Relaxed structures from a DFT study of Cl on S's site beside a vacancy of S across the layer in free-standing monolayer 2H-WS2

They can include metastable forms and reference structures, such as a clean host or a free molecule. Learned potentials proposed many of the starting structures, and made any amorphous part.

A slab (ClS70W36, charge +2, net moment 1 μB), relaxed in r2SCAN+rVV10:
107
Lattice="19.0199 0 0 -9.5099 16.4717 0 0 0 19" pbc="T T F"
S 6.302 1.829 7.826
S 9.509 1.827 7.807
S 12.717 1.829 7.825
S 4.726 4.558 7.828
S 7.914 4.568 7.797
S 11.104 4.568 7.797
S 14.292 4.558 7.826
S -3.152 7.288 7.824
S 3.151 7.288 7.825
S 6.329 7.314 7.797
S 9.509 7.32 7.787
S 12.69 7.314 7.797
S -1.583 10.049 7.819
S 1.582 10.049 7.82
S -4.754 10.066 7.806
S 4.753 10.066 7.806
S 7.924 10.077 7.797
S 11.095 10.077 7.797
S -6.359 12.843 7.826
S -3.183 12.82 7.82
S -0.001 12.81 7.817
S 3.183 12.82 7.819
S 6.358 12.843 7.825
S 9.51 12.843 7.827
S -1.601 15.562 7.82
S 1.6 15.561 7.819
S 3.053 1.84 7.898
S 15.967 1.839 7.897
S -1.536 4.469 7.896
S 1.535 4.467 7.898
S 0 7.262 7.851
S -4.805 15.584 7.852
S 4.805 15.584 7.852
S -7.993 15.653 7.897
S 7.992 15.652 7.898
W 9.509 5.488 9.349
W 7.923 8.236 9.349
W 11.095 8.235 9.349
W 3.128 0.023 9.45
W 6.325 0.006 9.39
W 9.51 0.002 9.372
W 12.695 0.006 9.389
W 15.891 0.023 9.449
W 4.731 2.747 9.406
W 7.917 2.745 9.365
W 11.102 2.745 9.365
W 14.288 2.746 9.405
W 0 5.442 9.448
W 3.16 5.468 9.406
W 6.334 5.486 9.365
W 12.684 5.487 9.364
W 15.859 5.469 9.405
W -1.584 8.218 9.388
W 1.583 8.218 9.389
W 4.751 8.228 9.365
W 14.267 8.228 9.364
W -3.173 10.978 9.371
W 0 10.975 9.376
W 3.172 10.979 9.371
W 6.344 10.986 9.365
W 9.51 10.986 9.364
W 12.675 10.986 9.365
W -4.769 13.735 9.389
W -1.59 13.728 9.376
W 1.589 13.728 9.376
W 4.768 13.735 9.389
W 7.938 13.745 9.406
W 11.081 13.745 9.406
W 0 0.078 9.511
W -1.517 2.706 9.509
W 1.516 2.705 9.51
S 6.342 1.837 10.945
S 9.51 1.836 10.924
S 12.677 1.837 10.944
S 7.929 4.579 10.918
S 11.091 4.579 10.918
S -3.179 7.318 10.943
S 3.178 7.318 10.944
S 6.345 7.321 10.919
S 9.509 7.32 10.907
S 12.674 7.321 10.918
S -4.762 10.061 10.924
S -1.589 10.063 10.936
S 1.588 10.063 10.936
S 4.76 10.062 10.924
S 7.926 10.06 10.918
S 11.093 10.059 10.918
S -6.346 12.804 10.944
S -3.174 12.808 10.936
S 0 12.81 10.933
S 3.173 12.809 10.936
S 6.345 12.804 10.944
S -1.585 15.559 10.936
S 1.585 15.559 10.936
S 3.169 1.853 11.017
S 15.85 1.853 11.016
S -1.606 4.563 11.015
S 1.604 4.562 11.016
S 4.768 4.582 10.951
S 14.251 4.582 10.95
S 0 7.318 10.965
S 9.509 12.795 10.951
S -7.945 15.545 11.017
S 7.945 15.544 11.016
S -4.757 15.556 10.966
S 4.756 15.557 10.965
Cl -0.002 1.83 11.213

A slab (ClS70W36, charge +1), relaxed in r2SCAN+rVV10:
107
Lattice="19.0199 0 0 -9.5099 16.4717 0 0 0 19" pbc="T T F"
S 6.305 1.83 7.826
S 9.51 1.828 7.808
S 12.715 1.83 7.826
S 4.73 4.56 7.828
S 7.916 4.569 7.799
S 11.104 4.57 7.799
S 14.29 4.56 7.827
S -3.153 7.29 7.825
S 3.153 7.289 7.825
S 6.331 7.315 7.799
S 9.51 7.32 7.79
S 12.689 7.315 7.8
S -1.583 10.05 7.819
S 1.583 10.05 7.819
S -4.755 10.066 7.808
S 4.754 10.066 7.807
S 7.925 10.076 7.8
S 11.095 10.076 7.8
S -6.359 12.841 7.826
S -3.183 12.82 7.82
S 0 12.81 7.816
S 3.182 12.82 7.819
S 6.358 12.841 7.826
S 9.51 12.84 7.828
S -1.599 15.562 7.82
S 1.599 15.562 7.819
S 3.057 1.84 7.896
S 15.963 1.84 7.896
S -1.538 4.472 7.896
S 1.537 4.471 7.896
S 0 7.265 7.852
S -4.802 15.583 7.853
S 4.803 15.583 7.852
S 7.991 15.649 7.897
S -7.991 15.65 7.896
W 3.13 0.023 9.45
W 6.327 0.006 9.391
W 9.51 0.002 9.374
W 12.693 0.006 9.391
W 15.889 0.022 9.449
W 4.733 2.748 9.408
W 7.918 2.745 9.369
W 11.102 2.745 9.369
W 14.287 2.748 9.408
W 0 5.444 9.449
W 3.161 5.469 9.407
W 6.336 5.488 9.369
W 9.51 5.489 9.355
W 12.684 5.487 9.369
W 15.858 5.47 9.407
W -4.752 8.229 9.369
W -1.584 8.22 9.391
W 1.584 8.22 9.39
W 4.752 8.228 9.368
W 7.924 8.236 9.355
W 11.095 8.235 9.356
W -6.344 10.986 9.369
W -3.173 10.979 9.374
W 0 10.975 9.378
W 3.172 10.979 9.374
W 6.344 10.986 9.369
W 9.51 10.985 9.369
W -4.768 13.734 9.391
W -1.589 13.728 9.378
W 1.589 13.728 9.378
W 4.767 13.734 9.391
W 7.938 13.743 9.408
W 11.081 13.744 9.408
W 0 0.078 9.509
W -1.517 2.706 9.508
W 1.517 2.706 9.509
S 6.344 1.837 10.949
S 9.51 1.835 10.93
S 12.676 1.837 10.949
S 7.929 4.578 10.925
S 11.09 4.578 10.925
S -3.178 7.32 10.948
S 3.178 7.319 10.949
S 6.345 7.322 10.925
S 9.51 7.32 10.917
S 12.674 7.322 10.925
S -4.76 10.062 10.93
S -1.588 10.064 10.94
S 1.588 10.064 10.94
S 4.76 10.062 10.93
S 7.926 10.06 10.925
S 11.094 10.06 10.926
S -6.345 12.804 10.949
S -3.172 12.808 10.941
S 0 12.81 10.937
S 3.172 12.808 10.94
S 6.344 12.804 10.949
S -1.584 15.558 10.941
S 1.584 15.558 10.941
S 3.17 1.853 11.016
S 15.85 1.853 11.016
S -1.605 4.564 11.015
S 1.605 4.563 11.015
S 4.768 4.583 10.955
S 14.251 4.583 10.955
S 0 7.32 10.968
S 9.51 12.795 10.956
S -7.944 15.545 11.017
S 7.945 15.544 11.016
S -4.755 15.556 10.969
S 4.755 15.556 10.968
Cl 0 1.831 11.21

A slab (ClS70W36, net moment 1 μB), relaxed in r2SCAN+rVV10:
107
Lattice="19.0199 0 0 -9.5099 16.4717 0 0 0 19" pbc="T T F"
S 6.305 1.835 7.828
S 9.51 1.828 7.807
S 12.715 1.824 7.821
S 4.734 4.564 7.84
S 7.918 4.571 7.804
S 11.107 4.567 7.797
S 14.299 4.553 7.819
S -3.146 7.284 7.815
S 0.005 7.267 7.848
S 3.159 7.293 7.83
S 6.334 7.316 7.805
S 9.512 7.32 7.791
S 12.692 7.312 7.794
S 1.583 10.05 7.818
S -4.754 10.065 7.8
S -1.583 10.051 7.812
S 4.753 10.066 7.81
S 7.924 10.076 7.8
S 11.094 10.077 7.796
S -6.363 12.847 7.817
S -3.185 12.822 7.811
S -0.002 12.81 7.812
S 3.177 12.816 7.819
S 6.352 12.837 7.826
S 9.507 12.844 7.827
S -4.806 15.589 7.848
S -1.602 15.564 7.815
S 1.594 15.559 7.818
S 4.787 15.571 7.849
S 15.961 1.812 7.876
S 3.061 1.861 7.905
S -1.521 4.448 7.892
S 1.556 4.486 7.895
S 7.96 15.641 7.876
S -8.017 15.665 7.903
W 3.131 0.031 9.443
W 6.325 0.006 9.388
W 9.507 0 9.372
W 12.687 0 9.389
W 15.868 0.003 9.448
W 7.922 2.745 9.37
W 11.105 2.742 9.366
W 14.292 2.738 9.398
W 4.741 2.75 9.419
W -3.152 5.462 9.396
W 0.013 5.45 9.445
W 3.167 5.481 9.419
W 6.342 5.491 9.376
W 9.516 5.489 9.356
W 12.691 5.483 9.361
W -4.746 8.226 9.359
W -1.582 8.22 9.382
W 1.585 8.224 9.391
W 4.755 8.233 9.373
W 7.928 8.237 9.358
W 11.1 8.235 9.351
W -6.343 10.99 9.361
W -3.173 10.98 9.365
W -0.002 10.976 9.373
W 3.169 10.978 9.375
W 6.342 10.986 9.37
W 9.51 10.987 9.366
W -4.77 13.737 9.382
W -1.592 13.728 9.372
W 1.584 13.726 9.376
W 4.759 13.729 9.392
W 7.929 13.743 9.406
W 11.078 13.748 9.404
W 18.944 0.08 9.504
W -1.508 2.643 9.484
W 1.552 2.756 9.54
S 9.515 1.833 10.928
S 12.681 1.835 10.943
S 7.937 4.579 10.927
S 11.1 4.577 10.921
S 14.263 4.577 10.942
S -3.172 7.311 10.938
S 6.351 7.326 10.93
S 9.518 7.321 10.915
S 12.682 7.319 10.916
S -4.759 10.061 10.919
S -1.592 10.064 10.932
S 1.583 10.067 10.94
S 4.759 10.066 10.932
S 7.929 10.062 10.925
S 11.098 10.062 10.919
S -6.346 12.809 10.941
S -3.176 12.808 10.932
S -0.007 12.809 10.933
S 3.164 12.806 10.941
S 6.34 12.801 10.949
S 9.511 12.799 10.95
S -1.588 15.556 10.937
S 1.578 15.556 10.939
S 3.195 1.839 11.028
S 6.352 1.834 10.952
S 15.853 1.844 11.007
S -1.593 4.543 10.991
S 1.609 4.605 11.037
S 4.776 4.587 10.964
S -0.003 7.323 10.964
S 3.181 7.332 10.954
S 4.739 15.547 10.973
S 7.924 15.533 11.024
S -7.952 15.556 10.999
S -4.761 15.556 10.96
Cl 0.02 1.833 11.209

A slab (ClS70W36, charge +1), relaxed in HSE06:
107
Lattice="18.9535 0 0 -9.4768 16.4142 0 0 0 19" pbc="T T F"
S 6.286 1.824 7.838
S 9.477 1.822 7.822
S 12.667 1.824 7.836
S 4.716 4.546 7.839
S 14.238 4.546 7.837
S 7.89 4.555 7.815
S 11.063 4.555 7.814
S -3.143 7.267 7.837
S 3.144 7.267 7.838
S 6.311 7.29 7.815
S 9.477 7.295 7.807
S 12.643 7.291 7.814
S -4.737 10.031 7.822
S -1.577 10.017 7.833
S 1.578 10.016 7.833
S 4.738 10.031 7.822
S 7.897 10.039 7.814
S 11.056 10.039 7.814
S -6.334 12.794 7.837
S -3.17 12.775 7.833
S 0 12.766 7.831
S 3.17 12.774 7.833
S 6.334 12.793 7.836
S 9.477 12.792 7.837
S -1.592 15.507 7.833
S 1.593 15.507 7.833
S 3.05 1.833 7.903
S 15.905 1.833 7.901
S -1.532 4.459 7.902
S 1.533 4.459 7.903
S 0.001 7.243 7.863
S -4.783 15.528 7.863
S 4.784 15.527 7.862
S -7.96 15.592 7.902
S 7.961 15.592 7.902
W 6.305 0.006 9.399
W 9.477 0.002 9.384
W 12.649 0.006 9.397
W 4.717 2.738 9.413
W 7.891 2.736 9.379
W 11.063 2.736 9.378
W 14.237 2.738 9.41
W 3.151 5.451 9.413
W 6.315 5.469 9.379
W 9.477 5.471 9.367
W 12.639 5.469 9.377
W 15.803 5.451 9.411
W -4.736 8.201 9.378
W -1.578 8.192 9.398
W 1.579 8.193 9.399
W 4.736 8.201 9.379
W 7.897 8.207 9.367
W 11.057 8.207 9.367
W -6.322 10.948 9.378
W -3.161 10.941 9.384
W 0 10.938 9.388
W 3.161 10.941 9.384
W 6.322 10.948 9.378
W 9.477 10.947 9.378
W -4.75 13.686 9.398
W -1.583 13.68 9.387
W 1.584 13.68 9.387
W 4.75 13.686 9.398
W 7.911 13.695 9.411
W 11.043 13.695 9.411
W 3.12 0.022 9.452
W 15.834 0.022 9.451
W 0 0.075 9.509
W -1.513 2.697 9.508
W 1.514 2.697 9.51
W 0 5.426 9.452
S 9.478 1.829 10.935
S 7.902 4.563 10.931
S 11.053 4.563 10.931
S 6.323 7.296 10.932
S 9.477 7.295 10.924
S 12.631 7.296 10.93
S -4.743 10.027 10.935
S -1.582 10.03 10.945
S 1.583 10.03 10.946
S 4.744 10.028 10.935
S 7.899 10.026 10.931
S 11.055 10.025 10.931
S -3.161 12.764 10.945
S 0 12.766 10.943
S 3.162 12.765 10.945
S -1.578 15.505 10.945
S 1.58 15.505 10.945
S 3.159 1.847 11.015
S 6.321 1.83 10.952
S 12.633 1.83 10.95
S 15.795 1.847 11.012
S -1.6 4.546 11.013
S 1.6 4.547 11.014
S 4.751 4.566 10.957
S 14.203 4.566 10.955
S -3.167 7.293 10.951
S 0 7.294 10.97
S 3.167 7.294 10.952
S -6.323 12.76 10.951
S 6.323 12.76 10.951
S 9.477 12.752 10.955
S -7.918 15.49 11.014
S -4.739 15.502 10.97
S 4.739 15.502 10.969
S 7.918 15.49 11.013
Cl -0.001 1.823 11.193

A slab (ClS70W36, net moment 1 μB), relaxed in HSE06:
107
Lattice="18.9535 0 0 -9.4768 16.4142 0 0 0 19" pbc="T T F"
S 6.279 1.829 7.834
S 9.476 1.823 7.815
S 12.674 1.819 7.829
S 4.713 4.549 7.845
S 14.249 4.539 7.828
S 7.889 4.556 7.812
S 11.068 4.552 7.806
S -3.136 7.263 7.829
S 3.145 7.272 7.84
S 6.31 7.291 7.815
S 9.478 7.294 7.803
S 12.647 7.288 7.806
S -4.738 10.031 7.815
S -1.579 10.019 7.827
S 1.577 10.019 7.831
S 4.735 10.032 7.822
S 7.896 10.039 7.815
S 11.055 10.039 7.812
S -6.342 12.797 7.834
S -3.175 12.777 7.825
S -0.003 12.767 7.824
S 3.167 12.773 7.831
S 6.33 12.789 7.84
S 9.473 12.793 7.844
S -1.597 15.51 7.825
S 1.589 15.506 7.826
S 15.919 1.815 7.894
S 3.036 1.857 7.917
S -1.51 4.454 7.895
S 1.539 4.486 7.895
S 0.004 7.253 7.861
S -4.792 15.533 7.858
S 4.776 15.519 7.861
S -7.988 15.592 7.917
S 7.939 15.574 7.894
W 3.116 0.025 9.447
W 6.301 0.007 9.391
W 9.474 0.002 9.375
W 12.645 0.002 9.393
W 4.718 2.742 9.418
W 7.891 2.735 9.373
W 11.068 2.733 9.369
W 14.246 2.732 9.401
W -3.141 5.445 9.402
W 3.151 5.464 9.42
W 6.316 5.471 9.379
W 9.481 5.468 9.361
W 12.647 5.464 9.367
W -4.731 8.197 9.369
W -1.577 8.196 9.393
W 1.579 8.2 9.399
W 4.737 8.204 9.379
W 7.898 8.206 9.365
W 11.06 8.204 9.361
W -6.321 10.947 9.373
W -3.163 10.943 9.375
W -0.003 10.941 9.382
W 3.158 10.943 9.383
W 6.319 10.945 9.379
W 9.475 10.944 9.378
W -4.754 13.689 9.391
W -1.587 13.682 9.378
W 1.579 13.68 9.382
W 4.743 13.681 9.399
W 7.899 13.688 9.419
W 11.04 13.692 9.417
W 15.821 0.003 9.454
W 18.89 0.042 9.531
W -1.475 2.672 9.486
W 1.513 2.768 9.533
W 0.01 5.445 9.453
S 6.323 1.829 10.948
S 9.48 1.829 10.926
S 12.64 1.83 10.942
S 7.906 4.561 10.926
S 11.06 4.559 10.921
S 14.213 4.56 10.942
S -3.163 7.287 10.942
S 6.325 7.297 10.931
S 9.482 7.291 10.918
S 12.637 7.29 10.921
S -4.742 10.025 10.926
S -1.586 10.033 10.938
S 1.577 10.036 10.944
S 4.74 10.029 10.936
S 7.899 10.023 10.93
S 11.058 10.022 10.926
S -6.321 12.759 10.948
S -3.165 12.767 10.936
S -0.006 12.769 10.936
S 3.152 12.764 10.944
S -1.583 15.506 10.936
S 1.573 15.506 10.938
S 3.168 1.838 11.015
S 15.81 1.843 10.999
S -1.589 4.535 10.998
S 1.603 4.59 11.037
S 4.755 4.569 10.959
S -0.003 7.308 10.971
S 3.169 7.306 10.955
S 9.476 12.747 10.959
S 6.313 12.752 10.954
S -7.907 15.487 11.013
S -4.745 15.505 10.96
S 4.725 15.497 10.972
S 7.883 15.466 11.037
Cl 0.016 1.814 11.197

A slab (ClS70W36, charge -1), relaxed in r2SCAN+rVV10:
107
Lattice="19.0199 0 0 -9.5099 16.4717 0 0 0 19" pbc="T T F"
S 6.31 1.833 7.825
S 9.507 1.825 7.801
S 12.704 1.819 7.814
S 15.924 1.789 7.845
S 14.304 4.549 7.814
S 4.742 4.566 7.839
S 7.922 4.572 7.797
S 11.108 4.566 7.788
S -3.14 7.275 7.805
S 0.01 7.251 7.843
S 3.158 7.288 7.823
S 6.336 7.319 7.796
S 9.515 7.324 7.78
S 12.696 7.313 7.784
S -1.582 10.044 7.804
S 1.58 10.042 7.81
S -4.752 10.067 7.79
S 4.751 10.065 7.8
S 7.925 10.084 7.786
S 11.097 10.085 7.783
S -3.185 12.822 7.804
S -0.007 12.805 7.805
S 3.168 12.809 7.81
S 6.344 12.84 7.811
S -6.362 12.86 7.804
S 9.508 12.863 7.811
S -4.803 15.596 7.843
S -1.605 15.562 7.811
S 1.583 15.554 7.811
S 4.761 15.561 7.835
S 7.929 15.653 7.845
S 3.076 1.868 7.896
S -1.515 4.411 7.905
S 1.573 4.459 7.903
S -8.022 15.706 7.9
W 9.52 5.492 9.346
W -4.741 8.225 9.348
W 7.931 8.245 9.345
W 11.103 8.242 9.338
W -6.342 10.999 9.347
W 9.51 11 9.349
W 6.328 0.004 9.387
W 3.156 0.057 9.444
W 7.925 2.746 9.365
W 11.101 2.741 9.358
W 14.281 2.729 9.391
W 4.755 2.753 9.42
W 0.038 5.439 9.441
W -3.147 5.455 9.39
W 3.178 5.481 9.42
W 6.35 5.495 9.37
W 12.693 5.482 9.351
W -1.578 8.212 9.374
W 1.584 8.218 9.385
W 4.756 8.233 9.364
W -3.172 10.978 9.355
W -0.004 10.97 9.365
W 3.165 10.973 9.365
W 6.341 10.99 9.356
W -4.769 13.742 9.374
W -1.594 13.725 9.366
W 1.577 13.72 9.369
W 4.748 13.725 9.382
W -7.941 13.768 9.387
W 7.921 13.754 9.388
W -0.008 16.469 9.367
W 3.164 16.465 9.383
W 6.318 16.464 9.438
W 18.877 0.141 9.465
W 17.459 2.551 9.477
W 1.589 2.727 9.557
S 9.514 1.833 10.922
S 12.67 1.831 10.937
S 7.945 4.583 10.92
S 11.102 4.579 10.911
S 14.266 4.575 10.931
S -3.169 7.305 10.929
S 3.185 7.333 10.949
S 6.357 7.334 10.919
S 9.521 7.329 10.901
S 12.684 7.322 10.903
S -4.761 10.063 10.907
S -1.593 10.057 10.923
S 1.581 10.061 10.932
S 4.761 10.067 10.92
S 7.933 10.073 10.909
S 11.097 10.072 10.901
S -6.353 12.822 10.927
S -3.179 12.805 10.923
S -0.01 12.802 10.927
S 3.158 12.798 10.933
S 6.34 12.806 10.934
S 9.511 12.818 10.927
S 1.569 15.549 10.934
S -1.588 15.552 10.934
S 3.225 1.845 11.039
S 6.362 1.835 10.951
S 15.816 1.824 11.016
S -1.589 4.516 10.97
S 1.625 4.603 11.032
S 4.79 4.594 10.963
S -0.001 7.31 10.958
S 4.717 15.534 10.972
S 7.912 15.541 11.006
S -7.978 15.588 10.966
S -4.757 15.555 10.962
Cl 0.024 1.849 11.22

A slab (ClS70W36, charge -1, net moment 2 μB), relaxed in r2SCAN+rVV10:
107
Lattice="19.0199 0 0 -9.5099 16.4717 0 0 0 19" pbc="T T F"
S 6.305 1.829 7.828
S 9.51 1.828 7.81
S 12.716 1.828 7.828
S 4.725 4.558 7.838
S 7.915 4.569 7.806
S 11.105 4.569 7.806
S 14.295 4.558 7.838
S -3.151 7.29 7.828
S 3.152 7.29 7.828
S 6.331 7.314 7.806
S 9.51 7.32 7.798
S 12.69 7.314 7.806
S -4.753 10.066 7.81
S -1.583 10.052 7.817
S 1.583 10.052 7.817
S 4.754 10.066 7.81
S 7.926 10.077 7.806
S 11.095 10.077 7.806
S -6.357 12.842 7.828
S -3.18 12.819 7.817
S 0 12.811 7.814
S 3.18 12.819 7.817
S 6.357 12.842 7.828
S 9.51 12.845 7.838
S -1.597 15.56 7.817
S 1.597 15.56 7.817
S 3.061 1.84 7.892
S 15.959 1.84 7.892
S -1.54 4.474 7.892
S 1.54 4.474 7.893
S 0 7.271 7.854
S -7.989 15.645 7.893
S -4.797 15.58 7.854
S 4.798 15.58 7.854
S 7.99 15.645 7.893
W 3.141 0.017 9.449
W 6.332 0.001 9.391
W 9.51 -0.001 9.373
W 12.688 0.001 9.391
W 15.88 0.017 9.449
W 4.735 2.741 9.414
W 7.918 2.742 9.371
W 11.102 2.742 9.371
W 14.286 2.741 9.414
W -3.156 5.474 9.414
W 0 5.455 9.449
W 3.157 5.474 9.414
W 6.334 5.487 9.374
W 9.51 5.488 9.36
W 12.686 5.487 9.374
W -4.75 8.23 9.371
W -1.582 8.227 9.391
W 1.582 8.227 9.391
W 4.75 8.23 9.371
W 7.924 8.236 9.361
W 11.097 8.236 9.361
W -6.341 10.987 9.371
W -3.169 10.981 9.373
W 0 10.978 9.375
W 3.17 10.981 9.373
W 6.342 10.987 9.371
W 9.51 10.987 9.374
W -7.932 13.746 9.414
W -4.76 13.732 9.391
W -1.587 13.727 9.375
W 1.587 13.727 9.375
W 4.761 13.732 9.391
W 7.932 13.745 9.414
W 0.001 0.049 9.519
W -1.543 2.72 9.519
W 1.543 2.719 9.519
S 9.51 1.832 10.93
S 7.928 4.576 10.928
S 11.092 4.576 10.928
S 6.343 7.322 10.928
S 9.51 7.32 10.92
S 12.678 7.322 10.927
S -4.757 10.064 10.93
S -1.586 10.069 10.939
S 1.586 10.069 10.939
S 4.757 10.064 10.93
S 7.925 10.062 10.928
S 11.096 10.062 10.928
S -3.167 12.807 10.94
S 0 12.81 10.935
S 3.168 12.808 10.94
S -1.581 15.555 10.94
S 1.581 15.555 10.94
S 3.189 1.835 11.024
S 6.346 1.832 10.95
S 12.674 1.832 10.95
S 15.831 1.835 11.024
S -1.599 4.589 11.024
S 1.599 4.588 11.024
S 4.765 4.581 10.957
S 14.255 4.581 10.957
S -3.175 7.324 10.95
S 0 7.327 10.967
S 3.175 7.324 10.95
S -6.339 12.804 10.95
S 6.339 12.804 10.95
S 9.51 12.799 10.957
S -7.92 15.537 11.024
S 7.921 15.537 11.024
S -4.749 15.552 10.967
S 4.749 15.552 10.967
Cl 0 1.83 11.202

A slab (ClS70W36, charge -1), relaxed in HSE06:
107
Lattice="18.9535 0 0 -9.4768 16.4142 0 0 0 19" pbc="T T F"
S 6.289 1.828 7.836
S 9.474 1.819 7.812
S 12.659 1.813 7.825
S 14.253 4.534 7.824
S 4.726 4.551 7.849
S 7.895 4.557 7.807
S 11.069 4.551 7.799
S -3.13 7.25 7.817
S 3.148 7.263 7.834
S 6.315 7.294 7.807
S 9.482 7.299 7.791
S 12.651 7.288 7.795
S -4.736 10.032 7.801
S -1.577 10.009 7.815
S 1.574 10.007 7.821
S 4.734 10.031 7.81
S 7.897 10.049 7.797
S 11.058 10.05 7.793
S -6.34 12.816 7.816
S -3.174 12.777 7.816
S -0.007 12.761 7.817
S 3.156 12.765 7.822
S 6.321 12.796 7.823
S 9.475 12.818 7.821
S -1.6 15.508 7.822
S 1.577 15.5 7.823
S 4.744 15.507 7.848
S 15.867 1.779 7.856
S 3.067 1.863 7.907
S -1.511 4.397 7.918
S 1.57 4.444 7.915
S 0.01 7.226 7.855
S -4.786 15.543 7.855
S 7.897 15.6 7.856
S -7.993 15.652 7.913
W 11.064 8.214 9.344
W 6.307 0.005 9.394
W 4.739 2.744 9.426
W 7.898 2.737 9.371
W 11.062 2.732 9.364
W 14.23 2.72 9.397
W -3.138 5.436 9.396
W 0.037 5.421 9.448
W 3.168 5.463 9.426
W 6.329 5.477 9.375
W 9.487 5.474 9.352
W 12.648 5.464 9.357
W -4.726 8.197 9.355
W -1.573 8.183 9.381
W 1.579 8.19 9.392
W 4.74 8.206 9.37
W 7.904 8.217 9.351
W -3.162 10.94 9.362
W -0.004 10.932 9.372
W 3.154 10.935 9.372
W -6.321 10.961 9.354
W 6.319 10.952 9.362
W 9.477 10.962 9.355
W -7.915 13.72 9.393
W -4.753 13.694 9.381
W -1.588 13.678 9.373
W 1.571 13.672 9.376
W 4.73 13.677 9.389
W 7.894 13.707 9.393
W -0.008 16.412 9.373
W 3.152 16.408 9.39
W 6.294 16.406 9.448
W 3.147 0.057 9.451
W 18.809 0.136 9.474
W 17.392 2.543 9.487
W 1.588 2.718 9.567
S 9.481 1.827 10.924
S 12.625 1.826 10.938
S 7.917 4.568 10.921
S 11.063 4.564 10.912
S 14.215 4.56 10.932
S -3.159 7.28 10.93
S 6.335 7.309 10.92
S 9.488 7.304 10.903
S 12.639 7.296 10.905
S -4.745 10.028 10.909
S -1.587 10.022 10.925
S 1.575 10.026 10.934
S 4.744 10.033 10.922
S 7.905 10.039 10.91
S 11.058 10.038 10.903
S -6.332 12.777 10.929
S -3.168 12.761 10.925
S -0.011 12.758 10.929
S 3.146 12.753 10.935
S 6.318 12.761 10.935
S 9.477 12.773 10.928
S -1.582 15.498 10.936
S 1.562 15.495 10.936
S 3.22 1.837 11.043
S 6.342 1.83 10.952
S 15.757 1.819 11.02
S -1.583 4.502 10.973
S 1.62 4.592 11.035
S 4.774 4.58 10.963
S -0.001 7.286 10.96
S 3.175 7.309 10.951
S -7.95 15.535 10.968
S -4.739 15.501 10.964
S 4.698 15.479 10.975
S 7.884 15.485 11.01
Cl 0.021 1.842 11.209

A slab (ClS70W36, charge -1, net moment 2 μB), relaxed in HSE06:
107
Lattice="18.9535 0 0 -9.4768 16.4142 0 0 0 19" pbc="T T F"
S 6.283 1.823 7.837
S 9.477 1.822 7.818
S 12.67 1.823 7.836
S 4.71 4.542 7.847
S 14.244 4.543 7.846
S 7.888 4.554 7.814
S 11.066 4.554 7.814
S -3.142 7.265 7.836
S 3.142 7.265 7.837
S 6.309 7.289 7.814
S 9.477 7.295 7.806
S 12.645 7.289 7.814
S -4.737 10.031 7.818
S -1.577 10.018 7.825
S 1.578 10.018 7.825
S 4.737 10.031 7.818
S 7.898 10.041 7.814
S 11.056 10.041 7.814
S -6.335 12.796 7.836
S -3.169 12.774 7.825
S 0 12.766 7.821
S 3.169 12.774 7.825
S 6.335 12.796 7.836
S 9.477 12.799 7.846
S -1.591 15.507 7.825
S 1.591 15.507 7.824
S 3.053 1.835 7.903
S 15.901 1.835 7.902
S -1.536 4.461 7.902
S 1.536 4.461 7.904
S 0 7.247 7.862
S -4.779 15.526 7.862
S 4.78 15.526 7.861
S -7.96 15.589 7.903
S 7.961 15.589 7.903
W 6.311 0.001 9.394
W 9.477 -0.001 9.376
W 12.643 0.001 9.394
W 4.72 2.732 9.419
W 7.891 2.733 9.375
W 11.062 2.733 9.374
W 14.233 2.733 9.417
W -3.147 5.457 9.418
W 3.148 5.457 9.419
W 6.313 5.468 9.379
W 9.477 5.469 9.365
W 12.64 5.468 9.378
W -4.734 8.202 9.375
W -1.577 8.199 9.394
W 1.578 8.199 9.394
W 4.734 8.202 9.375
W 7.896 8.208 9.365
W 11.058 8.207 9.364
W -6.319 10.948 9.375
W -3.158 10.942 9.376
W 0 10.94 9.378
W 3.159 10.942 9.376
W 6.319 10.948 9.375
W 9.477 10.948 9.378
W -7.904 13.695 9.418
W -4.743 13.684 9.394
W -1.581 13.679 9.378
W 1.582 13.679 9.378
W 4.744 13.684 9.394
W 7.904 13.695 9.418
W 0.001 0.042 9.528
W 3.133 0.015 9.453
W 15.821 0.015 9.452
W -1.542 2.714 9.527
W 1.543 2.713 9.528
W 0 5.441 9.452
S 6.326 1.825 10.95
S 9.477 1.825 10.929
S 12.628 1.825 10.949
S 7.901 4.56 10.927
S 11.053 4.56 10.927
S -3.165 7.301 10.949
S 3.165 7.301 10.95
S 6.321 7.297 10.927
S 9.477 7.295 10.919
S 12.633 7.297 10.927
S -4.74 10.029 10.929
S -1.58 10.035 10.938
S 1.581 10.035 10.938
S 4.74 10.03 10.929
S 7.897 10.027 10.927
S 11.057 10.027 10.927
S -6.316 12.758 10.95
S -3.156 12.763 10.938
S 0 12.766 10.933
S 3.156 12.763 10.938
S 6.316 12.758 10.949
S -1.575 15.501 10.938
S 1.576 15.501 10.938
S 3.183 1.826 11.026
S 15.77 1.826 11.024
S -1.594 4.578 11.025
S 1.594 4.579 11.025
S 4.75 4.566 10.957
S 14.204 4.566 10.955
S 0 7.305 10.966
S 9.477 12.753 10.956
S -7.887 15.479 11.025
S -4.729 15.497 10.967
S 4.73 15.497 10.965
S 7.888 15.48 11.025
Cl -0.001 1.824 11.194
